Relaxed surfaces of Li2VF6 (R-3)

Miller indices refer to the conventional cell with roughly a = 4.9 Å, c = 26.2 Å. A slab's termination, or an adsorbate's site, needn't be the most stable one. Unless it was free, the lattice is the bulk crystal's, which may come from another functional.

A (0001) slab (24 F, 8 Li and 4 V atoms, net moment 4 μB), relaxed in r2SCAN+rVV10 with the first 16 atoms held:
36
Lattice="4.9533 0 0 -2.4472 4.3276 0 0 0 29.854" pbc="T T F"
F -0.756 1.603 11.62
F 1.797 2.814 11.623
F 1.932 0.047 11.65
V 2.645 1.501 12.738
Li 0.14 2.993 12.997
F 3.436 0.208 13.667
F 1.133 1.558 13.663
F -1.533 2.79 13.735
F -0.433 1.708 16.119
F 1.854 2.94 16.191
F -0.449 4.29 16.187
Li 2.847 1.505 16.857
V 0.342 2.997 17.116
F 3.503 0.123 18.204
F 1.19 1.684 18.231
F -1.21 2.894 18.234
F 1.86 0.23 7.259
F -0.794 1.441 7.347
F 1.853 2.803 7.355
Li 0.201 0.015 8.026
V 2.645 1.504 8.268
F 3.485 0.19 9.386
F 1.092 1.395 9.393
F -1.591 2.954 9.363
Li 0.169 2.95 10.234
Li 0.172 0.049 10.782
Li 0.309 0.121 19.072
Li 2.818 1.548 19.62
F -0.375 1.544 20.491
F 1.895 3.103 20.461
F -0.498 4.308 20.468
V 0.343 2.994 21.585
Li 0.28 0.155 21.828
F 1.135 1.695 22.498
F -1.172 3.057 22.507
F 1.127 4.268 22.595

A (10-17) slab (48 F, 16 Li and 8 V atoms, net moment 8 μB), relaxed in r2SCAN+rVV10 with the first 30 atoms held:
72
Lattice="5.0009 0 0 -2.4132 13.4304 0 0 0 25.8671" pbc="T T F"
F 1.579 5.62 10.901
Li 2.446 3.786 11.086
Li 2.462 7.341 11.25
F 3.158 9.366 11.176
V 2.447 11.148 11.253
F 1.724 12.763 11.43
F 0.686 3.374 11.616
V -0.037 4.989 11.794
Li -0.052 8.795 11.796
F -0.748 6.77 11.87
Li -0.036 12.351 11.96
F 0.831 10.516 12.145
F 1.633 0.547 12.497
F 3.46 4.314 12.528
F 1.579 7.979 12.922
F -1.688 11.385 12.945
F 3.845 1.62 13.339
F 0.672 5.387 13.37
F -0.94 8.848 13.722
Li -0.073 7.013 13.907
F 0.64 12.594 13.997
V 2.342 0.945 14.074
Li -0.057 10.569 14.071
F 1.619 2.56 14.251
F 3.168 6.601 14.437
V 2.445 8.216 14.614
Li 2.431 12.023 14.617
F 1.734 9.998 14.691
Li -0.141 2.148 14.781
F 0.726 0.313 14.966
F 1.853 2.117 7.037
F -1.914 11.83 7.486
F 1.188 8.806 7.693
F -1.257 8.992 7.71
Li 2.237 10.402 7.809
F 4.143 2.863 8.064
F 0.515 6.367 8.123
Li -2.19 13.257 8.366
F 3.427 0.397 8.491
V -0.162 7.941 8.533
V 2.609 2.001 8.572
Li 2.197 5.521 9.019
F 1.758 3.716 9.09
F 1.059 1.215 9.339
F 3.292 7.118 9.292
Li 0.059 2.805 9.704
F 1.707 10.763 9.68
F 0.602 8.245 10.127
F -0.814 4.778 10.158
F 3.281 2.228 10.333
F -1.069 11.863 10.495
F 0.961 7.501 15.372
F 4.024 3.706 15.534
F 3.118 1.156 15.71
F -0.711 11.119 15.741
Li 2.246 3.129 16.164
F 3.185 8.601 16.187
F 1.246 4.719 16.528
F 1.6 12.246 16.575
Li 0.107 0.413 16.848
F 0.547 2.218 16.777
V -0.304 3.933 17.295
V 0.054 11.424 17.334
F 3.878 5.537 17.376
Li 2.082 6.108 17.501
F -0.624 12.997 17.744
F 3.162 3.071 17.803
Li 2.655 8.962 18.058
F 1.149 10.372 18.157
F -1.297 10.558 18.174
F 1.806 7.534 18.381
F 0.451 3.817 18.831

A (2-1-13) slab (60 F, 20 Li and 10 V atoms, net moment 10 μB), relaxed in r2SCAN+rVV10 with the first 36 atoms held:
90
Lattice="8.6239 0 0 -1.2975 9.19 0 0 0 27.4099" pbc="T T F"
Li 2.816 1.096 11.377
F 1.339 2.62 11.672
F 4.155 2.687 11.896
F 7.222 2.706 11.865
F -0.02 4.815 11.904
V 7.272 8.407 11.928
F 2.95 4.855 12.061
F 5.546 4.947 12.12
Li 4.406 8.175 12.058
F 5.955 7.647 12.899
Li 7.096 4.419 12.961
F -0.072 7.739 12.958
F 0.02 0.717 13.124
V 4.229 4.187 13.092
F 2.897 7.779 13.115
F 5.577 0.698 13.155
F 2.836 0.785 13.348
Li 1.358 2.308 13.643
Li 7.101 1.777 13.767
F 5.623 3.3 14.062
F -0.185 3.368 14.286
F 2.882 3.387 14.255
F 4.265 5.495 14.295
V 2.933 9.088 14.318
Li 0.066 8.856 14.449
F 7.234 5.536 14.452
F 1.207 5.628 14.511
F 1.615 8.328 15.29
F 4.212 8.42 15.349
Li 2.756 5.1 15.352
F 1.237 1.378 15.545
F 4.305 1.398 15.514
V -0.11 4.868 15.482
F 7.182 8.46 15.505
F 7.121 1.465 15.738
Li 5.643 2.989 16.033
F 3.266 2.421 7.135
F 5.562 3.44 7.516
F 3.079 6.725 8.082
F 1.808 9.102 8.431
Li 6.987 2.76 8.512
V 4.122 2.886 8.544
F -0.958 8.452 8.452
F 4.473 8.831 8.477
Li 1.321 0.735 8.927
V 3.01 8.02 9.239
Li 6.067 8.301 9.239
F 3.946 4.444 9.303
Li -0.11 7.12 9.307
F -0.072 2.072 9.378
F 5.451 2.068 9.498
F 2.801 2.11 9.598
F 7.329 4.175 9.732
F 1.248 4.365 9.708
F 1.566 7.073 10.054
Li 2.649 5.492 10.368
F 4.123 7.04 10.418
F 7.213 7.084 10.646
F 4.293 0.033 10.736
V 0.032 3.466 10.724
F 7.138 0.042 10.937
F 1.184 0.101 10.878
Li 5.688 1.596 11.349
Li 2.771 2.489 16.061
F 1.321 4.042 16.473
F 7.276 3.984 16.532
V 8.428 0.619 16.686
F 4.167 4.052 16.674
F -0.051 6.191 16.764
F 3.039 6.235 16.992
Li 4.512 7.782 17.042
F 5.596 6.202 17.356
F 5.914 8.91 17.702
F -0.167 9.1 17.678
F 5.658 1.975 17.812
F 3.009 2.017 17.912
F -0.092 2.013 18.032
Li 7.271 6.155 18.103
F 3.216 8.83 18.107
Li 1.095 4.974 18.171
V 4.151 5.255 18.171
Li 7.138 3.35 18.482
V 4.337 1.198 18.866
Li 1.472 1.324 18.898
F 2.688 4.444 18.933
F 5.354 4.173 18.979
F -0.504 4.823 18.958
F 4.083 6.55 19.328
F 2.897 0.645 19.894
F 5.193 1.663 20.275

A (01-12) slab (36 F, 12 Li and 6 V atoms, net moment 6 μB), relaxed in r2SCAN+rVV10 with the first 18 atoms held:
54
Lattice="5.0009 0 0 0.1415 9.2557 0 0 0 26.5165" pbc="T T F"
F 3.31 2.817 11.373
Li 0.069 3.468 11.536
Li 2.624 8.682 11.534
F 4.243 0.077 11.696
F 1.72 4.76 12.02
Li 5.091 6.119 12.31
F 1.083 2.363 12.602
F 3.3 6.918 12.581
V 2.587 3.308 12.922
F 4.203 4.38 13.138
F 1.88 8.849 13.239
F 3.295 2.028 13.924
F 0.972 6.498 14.025
V 2.588 7.569 14.241
F 1.876 3.96 14.582
F 4.092 8.514 14.561
Li 0.085 4.758 14.853
F 3.455 6.118 15.143
F 1.016 4.239 7.249
F 1.433 1.358 7.47
Li 2.684 4.876 7.627
Li 4.886 1.958 7.901
F 4.234 5.943 8.023
F 3.766 3.53 8.258
Li 2.261 0.475 8.664
F 0.815 8.081 8.699
V 0.186 4.67 8.827
F 4.061 0.774 9.128
F 1.765 5.553 9.22
F 0.748 3.214 9.705
F 3.473 7.733 10.019
V 5.071 8.716 10.155
F 1.458 0.515 10.403
F 4.395 5.173 10.513
Li 2.64 6.091 10.826
F 0.984 7.37 11.164
Li 2.52 0.978 15.288
F 0.825 1.706 15.514
F 1.851 8.392 15.715
F 4.355 3.754 16.24
Li 2.642 4.609 16.163
Li 5.059 8.806 16.26
F 3.709 1.107 16.675
F 1.313 5.802 16.972
V 0.15 2.226 17.132
F 1.737 3.218 17.406
F 4.506 7.506 17.405
F 0.9 0.77 17.832
V 0.398 6.285 18.442
F 4.3 2.802 18.598
F 3.824 5.441 18.629
Li 2.705 3.879 18.902
F 1.219 4.913 19.381
F 0.949 7.46 19.539

A (0001) slab (36 F, 12 Li and 6 V atoms, net moment 6 μB), relaxed in r2SCAN+rVV10 with the first 18 atoms held:
54
Lattice="4.9533 0 0 -2.4472 4.3276 0 0 0 38.6925" pbc="T T F"
F -0.433 1.708 16.119
F 1.854 2.94 16.191
F -0.449 4.29 16.187
Li 2.847 1.505 16.857
V 0.342 2.997 17.116
F 3.503 0.123 18.204
F 1.19 1.684 18.231
F -1.21 2.894 18.234
Li 0.311 0.123 19.074
Li 2.817 1.547 19.619
F -0.374 1.546 20.489
F 1.891 3.103 20.458
F -0.509 4.313 20.461
V 0.339 3 21.577
Li 0.281 0.165 21.836
F 1.13 1.707 22.506
F -1.173 3.057 22.501
F 1.114 4.289 22.574
F 1.86 0.23 7.259
F -0.794 1.441 7.347
F 1.853 2.803 7.355
Li 0.201 0.015 8.026
V 2.645 1.504 8.268
F 3.485 0.19 9.386
F 1.092 1.395 9.393
F -1.591 2.954 9.363
Li 0.169 2.95 10.234
Li 0.172 0.049 10.782
F -0.756 1.603 11.62
F 1.797 2.814 11.623
F 1.932 0.047 11.65
V 2.645 1.501 12.738
Li 0.14 2.993 12.997
F 3.436 0.208 13.667
F 1.133 1.558 13.663
F -1.533 2.79 13.735
F 1.995 0.111 25.03
F -0.308 1.462 25.026
F 2.214 3.207 24.957
Li 0.541 3.004 25.695
V 0.483 0.168 25.954
F 1.196 1.623 27.042
F 3.884 0.066 27.073
F -1.116 3.183 27.07
Li 2.956 1.621 27.91
Li 0.512 3.047 28.459
F 2.036 0.275 29.299
F -0.357 1.479 29.307
F 2.272 3.043 29.329
V 0.483 0.165 30.424
Li 2.927 1.654 30.667
F 3.922 0.228 31.346
F -1.172 3.194 31.337
F 1.268 1.44 31.434
